Relaxed structures from a DFT study of TiF4 adsorbed on bare Mo(110)

They can include metastable forms and reference structures, such as a clean host or a free molecule. Learned potentials proposed many of the starting structures, and made any amorphous part.

A slab (F4Mo64Ti), relaxed in r2SCAN+rVV10 with the first 32 atoms held:
69
Lattice="10.8912 0 0 -3.6304 10.2683 0 0 0 24" pbc="T T F"
Mo 0.908 1.284 5
Mo 3.63 1.284 5
Mo 6.353 1.284 5
Mo 9.076 1.284 5
Mo 0 3.851 5
Mo 2.723 3.851 5
Mo 5.446 3.851 5
Mo 8.168 3.851 5
Mo -0.908 6.418 5
Mo 1.815 6.418 5
Mo 4.538 6.418 5
Mo 7.261 6.418 5
Mo -1.815 8.985 5
Mo 0.908 8.985 5
Mo 3.63 8.985 5
Mo 6.353 8.985 5
Mo 0 0 7.223
Mo 2.723 0 7.223
Mo 5.446 0 7.223
Mo 8.168 0 7.223
Mo -0.908 2.567 7.223
Mo 1.815 2.567 7.223
Mo 4.538 2.567 7.223
Mo 7.261 2.567 7.223
Mo -1.815 5.134 7.223
Mo 0.908 5.134 7.223
Mo 3.63 5.134 7.223
Mo 6.353 5.134 7.223
Mo -2.723 7.701 7.223
Mo 0 7.701 7.223
Mo 2.723 7.701 7.223
Mo 5.446 7.701 7.223
Mo 0.904 1.273 9.445
Mo 6.347 1.285 9.449
Mo 8.174 3.85 9.441
Mo -0.903 6.416 9.444
Mo 4.55 6.424 9.441
Mo 3.622 1.291 9.466
Mo 9.078 1.283 9.455
Mo 0.012 3.848 9.456
Mo 2.716 3.848 9.476
Mo 5.44 3.849 9.46
Mo 1.828 6.414 9.459
Mo 7.262 6.418 9.454
Mo -1.815 8.985 9.453
Mo 0.91 8.987 9.453
Mo 3.626 8.983 9.46
Mo 6.354 8.988 9.461
Mo 6.388 5.161 11.544
Mo 5.437 0.023 11.59
Mo 8.156 -0.001 11.587
Mo 1.783 2.526 11.64
Mo 4.613 2.556 11.627
Mo 7.275 2.565 11.579
Mo 9.962 2.555 11.562
Mo 9.073 5.133 11.569
Mo 0.864 5.167 11.644
Mo 3.599 5.158 11.643
Mo -2.723 7.71 11.583
Mo 0.001 7.728 11.565
Mo 2.737 7.689 11.603
Mo 5.443 7.699 11.585
Mo 7.251 10.243 11.577
Mo -0.91 10.254 11.579
F 4.254 3.801 13.485
F 1.901 2.675 13.84
F 0.739 5.115 13.851
Ti 2.48 4.468 14.024
F 3.093 5.425 15.383

A slab (F4Mo64Ti), relaxed in rev-vdW-DF2 with the first 32 atoms held:
69
Lattice="10.9054 0 0 -3.6351 10.2817 0 0 0 24.0312" pbc="T T F"
Mo 0.909 1.286 5.007
Mo 3.635 1.286 5.007
Mo 6.361 1.286 5.007
Mo 9.088 1.286 5.007
Mo 0 3.856 5.007
Mo 2.727 3.856 5.007
Mo 5.453 3.856 5.007
Mo 8.179 3.856 5.007
Mo -0.909 6.426 5.007
Mo 1.817 6.426 5.007
Mo 4.544 6.426 5.007
Mo 7.27 6.426 5.007
Mo -1.817 8.997 5.007
Mo 0.909 8.997 5.007
Mo 3.635 8.997 5.007
Mo 6.361 8.997 5.007
Mo 0 0 7.232
Mo 2.727 0 7.232
Mo 5.453 0 7.232
Mo 8.179 0 7.232
Mo -0.909 2.57 7.232
Mo 1.817 2.57 7.232
Mo 4.544 2.57 7.232
Mo 7.27 2.57 7.232
Mo -1.817 5.141 7.232
Mo 0.909 5.141 7.232
Mo 3.635 5.141 7.232
Mo 6.361 5.141 7.232
Mo -2.727 7.711 7.232
Mo 0 7.711 7.232
Mo 2.727 7.711 7.232
Mo 5.453 7.711 7.232
Mo 2.705 3.826 9.421
Mo 0.902 1.276 9.47
Mo 3.641 1.284 9.465
Mo 6.359 1.285 9.463
Mo 9.082 1.289 9.465
Mo -0.004 3.86 9.465
Mo 5.45 3.855 9.462
Mo 8.161 3.872 9.474
Mo -0.908 6.423 9.463
Mo 1.817 6.424 9.462
Mo 4.553 6.438 9.466
Mo 7.253 6.428 9.478
Mo -1.812 8.993 9.465
Mo 0.93 8.984 9.474
Mo 3.643 8.98 9.478
Mo 6.372 9.012 9.451
Mo 3.614 5.111 11.535
Mo 0.02 0.028 11.582
Mo 5.459 0.009 11.594
Mo 8.18 0.027 11.58
Mo 1.829 2.586 11.583
Mo 4.536 2.557 11.609
Mo 7.258 2.577 11.591
Mo 9.993 2.576 11.596
Mo 0.899 5.128 11.609
Mo -1.812 5.15 11.594
Mo -2.701 7.721 11.58
Mo 0.011 7.702 11.591
Mo 5.487 7.76 11.628
Mo -0.902 10.28 11.596
Mo 6.365 5.093 11.746
Mo 2.681 7.699 11.746
F 5.461 7.725 13.744
F 6.097 5.266 13.854
Ti 4.329 6.123 13.881
F 2.93 7.503 13.854
F 3.59 5.081 15.125

A slab (F4Mo64Ti), relaxed in vdW-DF2 with the first 32 atoms held:
69
Lattice="11.1831 0 0 -3.7277 10.5435 0 0 0 24.6432" pbc="T T F"
Mo 0.932 1.318 5.134
Mo 3.727 1.318 5.134
Mo 6.523 1.318 5.134
Mo 9.319 1.318 5.134
Mo 0 3.954 5.134
Mo 2.796 3.954 5.134
Mo 5.592 3.954 5.134
Mo 8.387 3.954 5.134
Mo -0.932 6.59 5.134
Mo 1.864 6.59 5.134
Mo 4.66 6.59 5.134
Mo 7.456 6.59 5.134
Mo -1.864 9.226 5.134
Mo 0.932 9.226 5.134
Mo 3.727 9.226 5.134
Mo 6.523 9.226 5.134
Mo 0 0 7.417
Mo 2.796 0 7.417
Mo 5.592 0 7.417
Mo 8.387 0 7.417
Mo -0.932 2.636 7.417
Mo 1.864 2.636 7.417
Mo 4.66 2.636 7.417
Mo 7.456 2.636 7.417
Mo -1.864 5.272 7.417
Mo 0.932 5.272 7.417
Mo 3.727 5.272 7.417
Mo 6.523 5.272 7.417
Mo -2.796 7.907 7.417
Mo 0 7.907 7.417
Mo 2.796 7.907 7.417
Mo 5.592 7.907 7.417
Mo 0.926 1.309 9.715
Mo 3.732 1.315 9.709
Mo 6.52 1.318 9.707
Mo 9.313 1.321 9.71
Mo 2.772 3.921 9.661
Mo -0.004 3.957 9.709
Mo 5.587 3.955 9.71
Mo 8.368 3.972 9.716
Mo -0.931 6.587 9.707
Mo 1.866 6.586 9.71
Mo 4.67 6.603 9.72
Mo 7.436 6.591 9.724
Mo -1.859 9.221 9.71
Mo 0.955 9.213 9.716
Mo 3.735 9.207 9.724
Mo 6.535 9.242 9.693
Mo 0.026 0.036 11.878
Mo 5.603 0.008 11.89
Mo 8.391 0.025 11.874
Mo 4.643 2.622 11.901
Mo 7.441 2.646 11.888
Mo 10.246 2.64 11.893
Mo 1.877 2.653 11.88
Mo 3.71 5.247 11.851
Mo -1.861 5.285 11.89
Mo 0.925 5.251 11.901
Mo -2.773 7.92 11.874
Mo 0.014 7.899 11.888
Mo 5.636 7.969 11.921
Mo -0.926 10.54 11.893
Mo 6.544 5.202 12.048
Mo 2.724 7.904 12.048
F 5.59 7.909 14.089
F 6.22 5.39 14.209
F 3.006 7.66 14.209
Ti 4.441 6.282 14.269
F 3.679 5.206 15.514
